Relaxed surfaces of ZnI2O6 (Pa-3)

Miller indices refer to the conventional cell with roughly a = 8.2 Å. A slab's termination, or an adsorbate's site, needn't be the most stable one. Unless it was free, the lattice is the bulk crystal's, which may come from another functional.

A (100) slab (16 I, 48 O and 8 Zn atoms), relaxed in r2SCAN:
72
Lattice="8.477 0 0 0 8.477 0 0 0 32.5439" pbc="T T F"
O 1.138 0.01 7.885
O 3.1 4.249 7.885
I 2.266 2.686 8.093
I 1.972 6.924 8.093
O 0.63 3.248 8.667
O 3.608 7.486 8.667
O 3.037 2.008 9.595
O 1.202 6.247 9.595
Zn 4.127 0.082 10.192
Zn 0.111 4.32 10.192
O 5.765 1.105 10.359
O 6.951 5.344 10.359
O 7.919 2.587 11.189
O 4.796 6.826 11.189
O 2.887 0.235 11.734
O 1.352 4.473 11.734
I 6.403 1.89 11.873
I 6.312 6.129 11.873
I 2.125 1.858 12.136
I 2.114 6.096 12.136
O 7.101 0.412 12.646
O 5.615 4.65 12.646
O 3.616 2.634 12.792
O 0.623 6.872 12.792
O 1.339 1.345 13.685
O 2.9 5.584 13.685
Zn 4.274 4.085 14.172
Zn 8.441 8.323 14.172
O 5.767 2.725 14.62
O 6.949 6.963 14.62
O 7.843 1.216 15.622
O 4.873 5.455 15.622
O 2.895 3.534 15.66
O 1.344 7.773 15.66
I 6.347 2.047 16.204
I 6.368 6.285 16.204
I 2.109 2.047 16.34
I 2.13 6.285 16.34
O 3.604 1.216 16.921
O 7.133 3.534 16.884
O 0.634 5.455 16.921
O 5.582 7.773 16.884
O 1.528 2.725 17.924
O 2.71 6.963 17.924
Zn 0.036 4.085 18.372
Zn 4.203 8.323 18.372
O 5.577 1.345 18.859
O 7.138 5.584 18.859
O 7.854 2.634 19.751
O 4.861 6.872 19.751
O 2.862 0.412 19.898
O 1.376 4.65 19.898
I 6.363 1.858 20.407
I 6.352 6.096 20.407
I 2.165 1.89 20.671
I 2.074 6.129 20.671
O 7.125 0.235 20.81
O 5.59 4.473 20.81
O 3.681 2.587 21.355
O 0.558 6.826 21.355
O 1.526 1.105 22.185
O 2.712 5.344 22.185
Zn 8.365 0.082 22.352
Zn 4.35 4.32 22.352
O 7.275 2.008 22.949
O 5.44 6.247 22.949
O 4.869 3.248 23.877
O 7.847 7.486 23.877
I 6.504 2.686 24.451
I 6.211 6.924 24.451
O 5.377 0.01 24.659
O 7.339 4.249 24.659
